Relaxed surfaces of HgTi3N2 (P63/mmc)

Miller indices refer to the conventional cell with roughly a = 3.1 Å, c = 18.7 Å. A slab's termination, or an adsorbate's site, needn't be the most stable one. Unless it was free, the lattice is the bulk crystal's, which may come from another functional.

A (0001) slab with Hg beyond the crystal's formula (Hg3N4Ti6), relaxed in r2SCAN:
13
Lattice="3.0827 0 0 -1.5413 2.6697 0 0 0 33.086" pbc="T T F"
Hg 0 0 7.39
Ti 1.541 0.89 9.714
N 0 1.78 10.695
Ti 0 0 11.954
N 1.541 0.89 13.192
Ti 0 1.78 14.188
Hg 0 0 16.543
Ti 0 1.78 18.898
N 1.541 0.89 19.894
Ti 0 0 21.132
N 0 1.78 22.391
Ti 1.541 0.89 23.372
Hg 0 0 25.696
